Relaxed structures from a DFT study of Ti on Cu's site at the 1/2⟨110⟩ edge dislocation in Cu (Fm-3m)

They can include metastable forms and reference structures, such as a clean host or a free molecule. Learned potentials proposed many of the starting structures, and made any amorphous part.

The defect in the dipole's cell (Cu743Ti), relaxed in PBEsol with the first 504 atoms held:
744
Lattice="39.2928 0 0 0.0652 24.6673 2.1821 0 0 8.7284" pbc="T T T"
Cu 5.089 1.185 0.643
Cu 7.713 1.241 0.63
Cu 12.999 1.242 0.629
Cu 15.63 1.194 0.639
Cu 10.354 1.254 0.627
Cu 18.799 7.198 0.646
Cu 26.096 0.787 0.714
Cu 28.706 0.751 0.716
Cu 23.487 0.863 0.704
Cu 20.872 0.974 0.684
Cu 2.47 1.083 0.664
Cu 18.251 1.096 0.66
Cu 4.413 7.314 0.707
Cu 16.393 7.328 0.745
Cu 6.801 7.376 0.841
Cu 14.007 7.36 0.882
Cu 9.194 7.347 0.952
Cu 11.606 7.337 0.968
Cu 11.69 3.262 1.247
Cu 1.09 3.043 1.344
Cu 19.637 3.057 1.338
Cu 3.714 3.163 1.313
Cu 6.355 3.248 1.277
Cu 14.358 3.248 1.267
Cu 17.007 3.177 1.303
Cu 9.016 3.266 1.251
Cu 25.071 9.005 1.345
Cu 27.552 8.967 1.328
Cu 27.433 2.8 1.384
Cu 30.016 2.782 1.385
Cu 32.599 2.797 1.386
Cu 35.184 2.846 1.381
Cu 22.25 2.94 1.364
Cu 24.846 2.852 1.379
Cu 37.776 2.931 1.367
Cu 22.6 9.085 1.366
Cu 20.147 9.207 1.397
Cu 3.089 9.328 1.43
Cu 17.708 9.346 1.448
Cu 22.742 15.31 1.433
Cu 5.526 9.432 1.498
Cu 15.269 9.433 1.52
Cu 20.303 15.45 1.482
Cu 15.375 15.643 1.532
Cu 17.848 15.568 1.511
Cu 7.921 15.679 1.546
Cu 12.893 15.679 1.548
Cu 10.399 9.442 1.607
Cu 12.832 9.444 1.587
Cu 7.966 9.455 1.571
Cu 10.407 15.689 1.554
Cu 10.356 5.27 1.825
Cu 13.034 5.269 1.841
Cu 4.961 5.233 1.935
Cu 15.742 5.24 1.909
Cu 7.671 5.276 1.856
Cu 21.044 5.02 2.031
Cu 38.989 5.01 2.039
Cu 2.3 5.124 2.001
Cu 18.425 5.138 1.986
Cu 28.745 4.833 2.072
Cu 31.298 4.831 2.073
Cu 23.625 4.925 2.056
Cu 26.189 4.862 2.068
Cu 33.853 4.858 2.071
Cu 36.414 4.918 2.061
Cu 23.883 11.112 2.106
Cu 26.346 11.054 2.075
Cu 21.429 11.22 2.137
Cu 24.061 17.325 2.143
Cu 18.982 11.357 2.171
Cu 4.266 11.46 2.203
Cu 6.72 11.522 2.248
Cu 16.533 11.468 2.212
Cu 21.652 17.459 2.234
Cu 24.803 23.457 2.235
Cu 22.181 23.559 2.213
Cu 19.561 23.681 2.189
Cu 3.9 23.779 2.171
Cu 16.947 23.789 2.17
Cu 6.506 23.856 2.16
Cu 9.114 23.892 2.158
Cu 11.727 23.894 2.159
Cu 14.338 23.862 2.16
Cu 9.175 11.532 2.286
Cu 11.625 11.528 2.291
Cu 14.078 11.518 2.26
Cu 19.193 17.585 2.266
Cu 6.636 17.729 2.274
Cu 14.188 17.732 2.275
Cu 16.699 17.677 2.273
Cu 9.154 17.755 2.276
Cu 11.671 17.755 2.277
Cu 3.779 1.138 2.835
Cu 6.399 1.22 2.817
Cu 14.316 1.224 2.814
Cu 16.941 1.15 2.831
Cu 9.031 1.251 2.81
Cu 11.678 1.251 2.809
Cu 24.998 6.94 2.784
Cu 27.512 6.899 2.781
Cu 30.03 6.886 2.78
Cu 32.547 6.896 2.782
Cu 35.064 6.934 2.784
Cu 22.495 7.017 2.787
Cu 37.572 7.008 2.784
Cu 0.765 7.115 2.794
Cu 20.02 7.13 2.805
Cu 3.209 7.248 2.841
Cu 25.143 13.148 2.826
Cu 24.791 0.82 2.893
Cu 27.4 0.765 2.898
Cu 22.18 0.915 2.877
Cu 1.16 1.023 2.858
Cu 19.562 1.036 2.854
Cu 17.591 7.269 2.869
Cu 22.69 13.235 2.871
Cu 20.244 13.369 2.907
Cu 17.794 13.494 2.938
Cu 5.608 7.36 2.953
Cu 15.2 7.36 2.996
Cu 5.47 13.57 2.965
Cu 7.936 13.607 2.993
Cu 10.403 13.612 3.007
Cu 12.869 13.604 2.997
Cu 15.334 13.572 2.97
Cu 20.692 19.578 3.042
Cu 18.099 19.684 3.009
Cu 7.864 19.8 2.985
Cu 10.417 19.815 2.985
Cu 12.971 19.803 2.987
Cu 15.529 19.76 2.993
Cu 12.81 7.347 3.118
Cu 7.995 7.365 3.088
Cu 23.334 19.458 3.099
Cu 10.399 7.336 3.155
Cu 7.683 3.263 3.444
Cu 10.353 3.264 3.428
Cu 13.026 3.259 3.437
Cu 20.946 2.996 3.534
Cu 39.077 2.984 3.539
Cu 2.4 3.104 3.512
Cu 18.324 3.12 3.504
Cu 5.032 3.214 3.477
Cu 15.685 3.222 3.467
Cu 23.833 9.04 3.537
Cu 26.311 8.982 3.518
Cu 28.795 8.958 3.506
Cu 26.14 2.821 3.565
Cu 28.725 2.787 3.567
Cu 31.308 2.786 3.568
Cu 33.891 2.817 3.567
Cu 23.549 2.892 3.555
Cu 36.479 2.884 3.558
Cu 21.371 9.142 3.562
Cu 1.87 9.259 3.587
Cu 18.926 9.278 3.602
Cu 4.307 9.389 3.643
Cu 23.96 15.253 3.582
Cu 21.523 15.38 3.643
Cu 14.05 9.445 3.74
Cu 16.489 9.4 3.664
Cu 6.747 9.452 3.719
Cu 19.077 15.513 3.68
Cu 16.613 15.611 3.704
Cu 6.678 15.664 3.721
Cu 9.164 15.687 3.733
Cu 11.65 15.686 3.735
Cu 14.135 15.665 3.723
Cu 22.108 21.536 3.732
Cu 19.487 21.659 3.703
Cu 6.545 21.821 3.673
Cu 14.296 21.827 3.674
Cu 16.885 21.76 3.683
Cu 9.128 21.856 3.671
Cu 11.711 21.858 3.672
Cu 9.183 9.448 3.778
Cu 11.615 9.441 3.786
Cu 24.745 21.429 3.769
Cu 9.018 5.274 4.016
Cu 11.693 5.269 4.009
Cu 17.093 5.196 4.133
Cu 6.315 5.265 4.074
Cu 14.385 5.262 4.051
Cu 24.909 4.889 4.246
Cu 35.132 4.884 4.25
Cu 22.338 4.968 4.228
Cu 37.699 4.961 4.234
Cu 0.993 5.065 4.204
Cu 19.741 5.077 4.194
Cu 3.622 5.183 4.154
Cu 27.468 4.844 4.253
Cu 30.021 4.828 4.255
Cu 32.575 4.841 4.255
Cu 25.114 11.077 4.273
Cu 22.654 11.16 4.304
Cu 20.205 11.288 4.336
Cu 5.203 23.822 4.347
Cu 15.642 23.831 4.346
Cu 7.809 23.879 4.34
Cu 10.42 23.897 4.341
Cu 13.033 23.882 4.341
Cu 17.758 11.419 4.373
Cu 5.492 11.499 4.407
Cu 15.305 11.501 4.418
Cu 22.862 17.388 4.38
Cu 20.428 17.526 4.438
Cu 26.115 23.425 4.424
Cu 23.492 23.503 4.407
Cu 20.87 23.62 4.383
Cu 18.253 23.739 4.361
Cu 7.948 11.531 4.452
Cu 10.4 11.53 4.475
Cu 12.851 11.526 4.461
Cu 17.949 17.636 4.453
Cu 7.895 17.745 4.457
Cu 12.93 17.747 4.459
Cu 15.445 17.709 4.456
Cu 10.413 17.758 4.459
Cu 20.872 0.974 5.048
Cu 2.47 1.083 5.029
Cu 18.251 1.096 5.024
Cu 5.089 1.185 5.007
Cu 7.713 1.241 4.994
Cu 12.999 1.242 4.993
Cu 15.63 1.194 5.003
Cu 10.354 1.254 4.991
Cu 26.254 6.915 4.964
Cu 28.771 6.889 4.962
Cu 31.288 6.888 4.963
Cu 33.806 6.911 4.966
Cu 23.744 6.974 4.967
Cu 36.32 6.966 4.966
Cu 21.253 7.069 4.975
Cu 38.819 7.058 4.969
Cu 1.993 7.179 4.992
Cu 18.799 7.198 5.011
Cu 23.916 13.183 5.031
Cu 26.096 0.787 5.079
Cu 28.706 0.751 5.08
Cu 23.487 0.863 5.068
Cu 4.413 7.314 5.071
Cu 16.393 7.328 5.109
Cu 21.467 13.3 5.072
Cu 19.02 13.436 5.105
Cu 16.565 13.54 5.136
Cu 6.801 7.376 5.206
Cu 14.007 7.36 5.246
Cu 6.703 13.594 5.162
Cu 9.17 13.612 5.185
Cu 11.636 13.61 5.187
Cu 14.101 13.593 5.167
Cu 22.005 19.517 5.248
Cu 19.391 19.634 5.205
Cu 16.812 19.727 5.182
Cu 6.586 19.781 5.169
Cu 9.141 19.811 5.166
Cu 11.694 19.812 5.167
Cu 14.249 19.785 5.171
Cu 9.194 7.347 5.316
Cu 11.606 7.337 5.332
Cu 24.681 19.411 5.322
Cu 6.355 3.248 5.641
Cu 14.358 3.248 5.632
Cu 9.016 3.266 5.615
Cu 11.69 3.262 5.612
Cu 27.433 2.8 5.749
Cu 35.184 2.846 5.746
Cu 22.25 2.94 5.728
Cu 24.846 2.852 5.743
Cu 37.776 2.931 5.731
Cu 1.09 3.043 5.708
Cu 19.637 3.057 5.702
Cu 3.714 3.163 5.677
Cu 17.007 3.177 5.668
Cu 25.071 9.005 5.709
Cu 27.552 8.967 5.693
Cu 22.6 9.085 5.73
Cu 30.016 2.782 5.75
Cu 32.599 2.797 5.75
Cu 20.147 9.207 5.761
Cu 3.089 9.328 5.794
Cu 17.708 9.346 5.812
Cu 22.742 15.31 5.798
Cu 20.303 15.45 5.846
Cu 5.526 9.432 5.862
Cu 15.269 9.433 5.884
Cu 7.966 9.455 5.936
Cu 15.375 15.643 5.896
Cu 17.848 15.568 5.875
Cu 7.921 15.679 5.91
Cu 10.407 15.689 5.918
Cu 12.893 15.679 5.912
Cu 23.424 21.477 5.933
Cu 20.795 21.598 5.898
Cu 18.184 21.713 5.874
Cu 5.251 21.791 5.859
Cu 7.837 21.843 5.854
Cu 13.003 21.847 5.855
Cu 15.589 21.798 5.86
Cu 10.42 21.861 5.854
Cu 10.399 9.442 5.971
Cu 12.832 9.444 5.951
Cu 7.671 5.276 6.22
Cu 10.356 5.27 6.189
Cu 13.034 5.268 6.205
Cu 18.425 5.138 6.35
Cu 4.961 5.233 6.299
Cu 15.742 5.24 6.273
Cu 28.745 4.833 6.436
Cu 31.298 4.831 6.437
Cu 23.625 4.925 6.421
Cu 26.189 4.862 6.432
Cu 33.853 4.858 6.435
Cu 36.414 4.918 6.425
Cu 21.044 5.02 6.395
Cu 38.989 5.01 6.403
Cu 2.3 5.124 6.365
Cu 26.346 11.054 6.439
Cu 23.883 11.112 6.471
Cu 21.429 11.22 6.501
Cu 18.982 11.357 6.535
Cu 24.061 17.325 6.507
Cu 3.9 23.779 6.536
Cu 16.947 23.789 6.534
Cu 6.506 23.856 6.524
Cu 9.114 23.892 6.523
Cu 11.727 23.894 6.523
Cu 14.338 23.862 6.525
Cu 4.266 11.46 6.567
Cu 6.72 11.522 6.612
Cu 9.175 11.532 6.65
Cu 14.078 11.518 6.624
Cu 16.533 11.468 6.577
Cu 21.652 17.459 6.599
Cu 19.193 17.585 6.631
Cu 6.636 17.729 6.638
Cu 14.188 17.732 6.639
Cu 16.699 17.677 6.637
Cu 9.154 17.755 6.641
Cu 11.671 17.755 6.642
Cu 24.803 23.457 6.599
Cu 22.181 23.559 6.577
Cu 19.561 23.681 6.553
Cu 11.625 11.528 6.655
Cu 24.998 6.94 7.148
Cu 27.512 6.899 7.145
Cu 30.03 6.886 7.144
Cu 32.547 6.896 7.146
Cu 35.064 6.934 7.148
Cu 37.572 7.008 7.148
Cu 22.18 0.915 7.241
Cu 1.16 1.023 7.222
Cu 19.562 1.036 7.218
Cu 3.779 1.138 7.199
Cu 6.399 1.22 7.181
Cu 14.316 1.224 7.178
Cu 16.941 1.15 7.195
Cu 9.031 1.251 7.173
Cu 11.678 1.251 7.173
Cu 22.495 7.017 7.151
Cu 0.765 7.115 7.157
Cu 20.02 7.13 7.168
Cu 3.209 7.248 7.204
Cu 17.591 7.269 7.233
Cu 25.143 13.148 7.19
Cu 22.69 13.235 7.235
Cu 24.791 0.82 7.256
Cu 27.4 0.765 7.262
Cu 5.608 7.36 7.316
Cu 20.244 13.369 7.271
Cu 17.794 13.494 7.303
Cu 5.47 13.57 7.33
Cu 15.334 13.572 7.334
Cu 7.864 19.8 7.349
Cu 10.417 19.815 7.349
Cu 15.2 7.36 7.36
Cu 7.936 13.607 7.357
Cu 10.403 13.612 7.371
Cu 12.869 13.604 7.362
Cu 20.692 19.578 7.406
Cu 18.099 19.684 7.374
Cu 12.971 19.803 7.351
Cu 15.529 19.76 7.357
Cu 10.399 7.336 7.519
Cu 12.809 7.347 7.482
Cu 7.995 7.365 7.452
Cu 23.334 19.458 7.463
Cu 5.032 3.214 7.841
Cu 15.685 3.222 7.83
Cu 7.683 3.263 7.808
Cu 10.353 3.264 7.792
Cu 13.026 3.259 7.801
Cu 26.14 2.821 7.929
Cu 28.725 2.787 7.931
Cu 31.308 2.786 7.932
Cu 33.891 2.817 7.931
Cu 23.549 2.892 7.919
Cu 36.479 2.884 7.921
Cu 20.946 2.996 7.898
Cu 39.077 2.984 7.902
Cu 2.4 3.104 7.875
Cu 18.324 3.12 7.868
Cu 23.833 9.04 7.901
Cu 26.311 8.982 7.882
Cu 28.795 8.958 7.869
Cu 21.371 9.142 7.926
Cu 23.96 15.253 7.947
Cu 1.87 9.259 7.951
Cu 18.926 9.278 7.965
Cu 4.307 9.389 8.007
Cu 16.489 9.4 8.028
Cu 21.523 15.379 8.007
Cu 19.077 15.513 8.045
Cu 6.545 21.821 8.037
Cu 14.296 21.827 8.038
Cu 16.885 21.76 8.048
Cu 9.128 21.856 8.036
Cu 11.711 21.858 8.036
Cu 9.183 9.448 8.142
Cu 14.05 9.445 8.104
Cu 6.747 9.452 8.083
Cu 16.613 15.611 8.069
Cu 6.678 15.664 8.086
Cu 9.164 15.687 8.098
Cu 11.65 15.686 8.099
Cu 14.135 15.665 8.088
Cu 24.745 21.429 8.134
Cu 22.108 21.536 8.097
Cu 19.487 21.659 8.067
Cu 11.615 9.441 8.15
Cu 6.315 5.265 8.438
Cu 9.018 5.274 8.38
Cu 11.693 5.269 8.373
Cu 14.385 5.262 8.414
Cu 3.622 5.183 8.518
Cu 17.093 5.196 8.497
Cu 27.468 4.844 8.616
Cu 30.021 4.828 8.618
Cu 32.575 4.841 8.619
Cu 24.909 4.889 8.609
Cu 35.132 4.884 8.613
Cu 22.338 4.968 8.592
Cu 37.699 4.961 8.597
Cu 0.993 5.065 8.568
Cu 19.741 5.077 8.558
Cu 25.114 11.077 8.637
Cu 22.654 11.16 8.668
Cu 20.205 11.288 8.699
Cu 17.758 11.419 8.737
Cu 22.862 17.388 8.744
Cu 20.87 23.62 8.748
Cu 18.253 23.739 8.725
Cu 5.203 23.822 8.711
Cu 15.642 23.831 8.711
Cu 7.809 23.879 8.705
Cu 10.42 23.897 8.706
Cu 13.033 23.882 8.706
Cu 5.492 11.499 8.771
Cu 7.948 11.531 8.816
Cu 10.4 11.53 8.839
Cu 12.851 11.526 8.825
Cu 15.305 11.501 8.782
Cu 20.428 17.526 8.803
Cu 17.949 17.636 8.818
Cu 7.895 17.745 8.822
Cu 12.93 17.747 8.823
Cu 15.445 17.709 8.821
Cu 10.413 17.758 8.824
Cu 26.115 23.425 8.789
Cu 23.492 23.503 8.771
Cu 26.254 6.915 9.328
Cu 28.771 6.889 9.326
Cu 31.288 6.888 9.327
Cu 33.806 6.911 9.329
Cu 23.744 6.974 9.331
Cu 36.32 6.966 9.33
Cu 21.253 7.069 9.338
Cu 38.819 7.058 9.332
Cu 1.993 7.179 9.356
Cu 23.916 13.183 9.396
Cu 21.467 13.3 9.436
Cu 19.02 13.436 9.47
Cu 16.565 13.54 9.501
Cu 6.703 13.594 9.527
Cu 9.17 13.612 9.549
Cu 14.101 13.593 9.532
Cu 16.812 19.727 9.546
Cu 6.586 19.781 9.534
Cu 9.141 19.811 9.531
Cu 11.694 19.812 9.532
Cu 14.249 19.785 9.536
Cu 11.636 13.61 9.552
Cu 22.005 19.517 9.613
Cu 19.391 19.634 9.57
Cu 24.681 19.411 9.687
Cu 18.184 21.713 10.239
Cu 5.251 21.791 10.224
Cu 7.837 21.843 10.218
Cu 13.003 21.847 10.22
Cu 15.589 21.798 10.224
Cu 10.42 21.861 10.219
Cu 23.424 21.477 10.297
Cu 20.795 21.598 10.263
Cu 31.317 0.751 0.716
Cu 33.926 0.788 0.711
Cu 36.533 0.859 0.703
Cu 39.151 0.97 0.69
Cu 30.037 8.953 1.322
Cu 32.525 8.961 1.33
Cu 35.009 8.995 1.344
Cu 37.483 9.075 1.361
Cu 0.648 9.19 1.386
Cu 25.177 15.215 1.363
Cu 34.925 15.189 1.392
Cu 37.358 15.309 1.442
Cu 0.51 15.438 1.486
Cu 2.968 15.558 1.513
Cu 5.439 15.64 1.531
Cu 28.835 17.305 1.916
Cu 31.24 17.297 1.921
Cu 26.442 17.283 2.003
Cu 28.812 11.034 2.054
Cu 31.277 11.028 2.056
Cu 33.744 11.044 2.079
Cu 36.209 11.1 2.107
Cu 38.664 11.207 2.133
Cu 33.625 17.247 2.09
Cu 1.818 11.341 2.164
Cu 36.047 17.345 2.18
Cu 38.474 17.453 2.233
Cu 27.432 23.404 2.246
Cu 30.076 23.388 2.247
Cu 32.711 23.404 2.244
Cu 35.343 23.459 2.231
Cu 37.979 23.569 2.221
Cu 1.291 23.671 2.193
Cu 1.635 17.575 2.274
Cu 4.128 17.67 2.273
Cu 27.597 13.119 2.781
Cu 30.049 13.114 2.766
Cu 32.5 13.109 2.788
Cu 34.956 13.123 2.844
Cu 30.012 0.748 2.898
Cu 32.624 0.764 2.899
Cu 35.231 0.817 2.893
Cu 37.839 0.908 2.879
Cu 37.406 13.228 2.873
Cu 0.559 13.357 2.906
Cu 3.011 13.483 2.936
Cu 0.155 19.57 3.044
Cu 2.741 19.675 3.012
Cu 5.308 19.754 2.992
Cu 36.824 19.467 3.11
Cu 26.039 19.385 3.183
Cu 28.739 19.375 3.227
Cu 31.421 19.367 3.215
Cu 34.116 19.379 3.172
Cu 31.281 8.954 3.507
Cu 33.767 8.974 3.517
Cu 36.247 9.03 3.533
Cu 26.398 15.2 3.507
Cu 28.831 15.201 3.455
Cu 31.264 15.194 3.463
Cu 33.7 15.179 3.533
Cu 38.715 9.127 3.553
Cu 36.142 15.247 3.598
Cu 38.583 15.37 3.648
Cu 1.738 15.501 3.682
Cu 4.201 15.604 3.705
Cu 38.044 21.534 3.741
Cu 1.362 21.65 3.708
Cu 3.958 21.752 3.685
Cu 27.404 21.386 3.8
Cu 30.08 21.378 3.808
Cu 32.745 21.383 3.791
Cu 35.402 21.429 3.76
Cu 27.636 17.295 4.128
Cu 30.042 17.307 4.087
Cu 27.578 11.04 4.244
Cu 30.044 11.032 4.233
Cu 32.511 11.033 4.247
Cu 32.43 17.275 4.174
Cu 34.977 11.059 4.279
Cu 37.438 11.148 4.301
Cu 0.596 11.273 4.329
Cu 25.252 17.288 4.256
Cu 34.843 17.277 4.284
Cu 3.042 11.405 4.364
Cu 37.268 17.381 4.378
Cu 0.398 17.516 4.443
Cu 28.754 23.393 4.429
Cu 31.398 23.395 4.429
Cu 34.032 23.433 4.412
Cu 36.656 23.502 4.404
Cu 39.277 23.611 4.389
Cu 2.598 23.728 4.365
Cu 2.879 17.626 4.455
Cu 5.381 17.704 4.456
Cu 28.821 13.114 4.949
Cu 26.369 13.127 4.984
Cu 31.272 13.11 4.956
Cu 33.727 13.116 4.996
Cu 36.181 13.175 5.037
Cu 31.318 0.75 5.081
Cu 33.928 0.787 5.077
Cu 36.535 0.858 5.067
Cu 39.146 0.962 5.051
Cu 38.633 13.284 5.073
Cu 1.786 13.422 5.103
Cu 4.24 13.532 5.133
Cu 1.449 19.624 5.21
Cu 4.026 19.718 5.181
Cu 35.464 19.407 5.314
Cu 38.131 19.506 5.257
Cu 27.393 19.377 5.393
Cu 30.074 19.375 5.412
Cu 32.751 19.38 5.373
Cu 30.042 15.198 5.633
Cu 30.036 8.951 5.685
Cu 32.525 8.959 5.694
Cu 35.009 8.992 5.71
Cu 37.483 9.073 5.725
Cu 0.65 9.187 5.748
Cu 25.177 15.215 5.726
Cu 27.613 15.198 5.656
Cu 32.477 15.187 5.673
Cu 34.921 15.207 5.749
Cu 37.369 15.292 5.802
Cu 0.516 15.436 5.849
Cu 2.969 15.557 5.877
Cu 5.44 15.64 5.895
Cu 34.074 21.424 5.939
Cu 36.718 21.471 5.931
Cu 39.345 21.586 5.904
Cu 2.66 21.703 5.878
Cu 26.071 21.399 5.968
Cu 28.74 21.382 5.99
Cu 31.412 21.384 5.988
Cu 28.834 17.307 6.272
Cu 31.235 17.294 6.301
Cu 28.81 11.033 6.417
Cu 31.273 11.019 6.417
Cu 33.745 11.041 6.442
Cu 26.442 17.283 6.368
Cu 33.639 17.286 6.381
Cu 36.209 11.099 6.469
Cu 38.668 11.197 6.495
Cu 1.819 11.34 6.528
Cu 36.067 17.306 6.485
Cu 38.476 17.445 6.608
Cu 1.636 17.573 6.63
Cu 4.127 17.669 6.638
Cu 27.431 23.404 6.609
Cu 30.074 23.393 6.613
Cu 32.718 23.408 6.608
Cu 35.346 23.458 6.595
Cu 37.964 23.55 6.577
Cu 1.289 23.669 6.557
Cu 27.596 13.118 7.145
Cu 30.044 13.106 7.129
Cu 32.492 13.089 7.148
Cu 37.84 0.909 7.243
Cu 34.956 13.128 7.198
Cu 37.415 13.208 7.234
Cu 30.011 0.747 7.263
Cu 32.623 0.764 7.263
Cu 35.231 0.818 7.257
Cu 0.563 13.352 7.271
Cu 3.011 13.482 7.301
Cu 0.146 19.565 7.41
Cu 2.742 19.674 7.375
Cu 5.308 19.754 7.356
Cu 26.041 19.384 7.547
Cu 34.099 19.447 7.492
Cu 36.777 19.439 7.476
Cu 28.736 19.376 7.593
Cu 31.412 19.374 7.587
Cu 28.826 15.199 7.823
Cu 31.252 15.18 7.822
Cu 31.281 8.954 7.871
Cu 33.767 8.973 7.882
Cu 36.248 9.03 7.898
Cu 38.714 9.127 7.919
Cu 26.396 15.2 7.87
Cu 33.69 15.166 7.876
Cu 36.151 15.231 7.954
Cu 38.589 15.36 8.009
Cu 1.739 15.5 8.048
Cu 3.957 21.751 8.049
Cu 4.201 15.604 8.068
Cu 35.403 21.447 8.132
Cu 38.032 21.526 8.094
Cu 1.357 21.647 8.069
Cu 27.402 21.387 8.164
Cu 30.075 21.38 8.176
Cu 32.737 21.398 8.161
Cu 27.619 17.297 8.494
Cu 30.002 17.304 8.453
Cu 32.39 17.258 8.504
Cu 27.578 11.04 8.608
Cu 30.044 11.028 8.598
Cu 32.511 11.031 8.612
Cu 34.977 11.062 8.64
Cu 25.243 17.288 8.621
Cu 37.438 11.147 8.666
Cu 0.595 11.272 8.695
Cu 3.041 11.405 8.729
Ti 34.828 17.341 8.656
Cu 39.275 23.61 8.749
Cu 2.595 23.727 8.728
Cu 37.298 17.372 8.755
Cu 0.434 17.513 8.806
Cu 2.892 17.626 8.82
Cu 5.388 17.704 8.82
Cu 28.752 23.394 8.794
Cu 31.394 23.395 8.796
Cu 34.031 23.431 8.785
Cu 36.659 23.505 8.77
Cu 26.37 13.128 9.348
Cu 28.822 13.113 9.317
Cu 31.273 13.108 9.319
Cu 33.727 13.111 9.358
Cu 36.183 13.169 9.402
Cu 38.63 13.289 9.437
Cu 1.785 13.422 9.47
Cu 4.239 13.532 9.497
Cu 4.025 19.719 9.547
Cu 38.134 19.515 9.616
Cu 1.45 19.624 9.57
Cu 32.81 19.343 9.724
Cu 35.499 19.487 9.719
Cu 27.391 19.378 9.761
Cu 30.078 19.372 9.776
Cu 27.613 15.197 10.022
Cu 30.048 15.199 9.999
Cu 32.486 15.189 10.029
Cu 2.66 21.703 10.241
Cu 26.07 21.399 10.333
Cu 31.421 21.366 10.347
Cu 34.064 21.412 10.33
Cu 36.75 21.515 10.31
Cu 0.056 21.592 10.266
Cu 28.739 21.382 10.354
